Relaxed crystal structures

CdSnGeAsP (P1), relaxed in HSE06:
{"group": "P1", "cell": {"a": 3.897, "b": 5.072, "c": 6.598, "alpha": 112.53, "beta": 90.2, "gamma": 91.18}, "sites": [["Cd", "1a", 0, 0, 0], ["Sn", "1a", 0.7613, 0.5163, 0.325], ["Ge", "1a", 0.2582, 0.2255, 0.7174], ["As", "1a", 0.2696, 0.8702, 0.3352], ["P", "1a", 0.7686, 0.5143, 0.7144]]}

HgSnGeAsP (Pm), relaxed in HSE06:
{"group": "Pm", "cell": {"a": 5.217, "b": 3.914, "c": 6.454, "beta": 107.16}, "sites": [["Hg", "1a", 0, 0, 0], ["Sn", "1a", 0.1902, 0, 0.6549], ["Ge", "1b", 0.5062, 0.5, 0.2717], ["As", "1b", 0.5234, 0.5, 0.6663], ["P", "1a", 0.8044, 0, 0.3034]]}

CdSnGeAsP (Pm), relaxed in HSE06:
{"group": "Pm", "cell": {"a": 5.109, "b": 3.874, "c": 6.612, "beta": 112.54}, "sites": [["Cd", "1a", 0, 0, 0], ["Sn", "1a", 0.2081, 0, 0.6709], ["Ge", "1b", 0.4991, 0.5, 0.2805], ["As", "1b", 0.5563, 0.5, 0.6746], ["P", "1a", 0.801, 0, 0.2958]]}

ZnSnGeAsP (P1), relaxed in HSE06:
{"group": "P1", "cell": {"a": 3.929, "b": 4.83, "c": 6.279, "alpha": 112.55, "beta": 90.46, "gamma": 91.38}, "sites": [["Zn", "1a", 0, 0, 0], ["Sn", "1a", 0.7495, 0.5075, 0.3104], ["Ge", "1a", 0.2467, 0.2339, 0.7317], ["As", "1a", 0.2594, 0.8794, 0.3249], ["P", "1a", 0.76, 0.5358, 0.728]]}

CdPbGeAsP (P1), relaxed in HSE06:
{"group": "P1", "cell": {"a": 3.912, "b": 5.236, "c": 6.536, "alpha": 110.59, "beta": 90.26, "gamma": 92.33}, "sites": [["Cd", "1a", 0, 0, 0], ["Pb", "1a", 0.6548, 0.545, 0.3186], ["Ge", "1a", 0.15, 0.2728, 0.7351], ["As", "1a", 0.1741, 0.9301, 0.366], ["P", "1a", 0.6701, 0.5518, 0.7391]]}

CdSnGeSbP (P1), relaxed in HSE06:
{"group": "P1", "cell": {"a": 4.075, "b": 5.185, "c": 6.735, "alpha": 113.04, "beta": 89.3, "gamma": 91.9}, "sites": [["Cd", "1a", 0, 0, 0], ["Sn", "1a", 0.7818, 0.4948, 0.3414], ["Ge", "1a", 0.2713, 0.2482, 0.743], ["Sb", "1a", 0.2964, 0.8651, 0.3383], ["P", "1a", 0.7867, 0.5155, 0.7287]]}
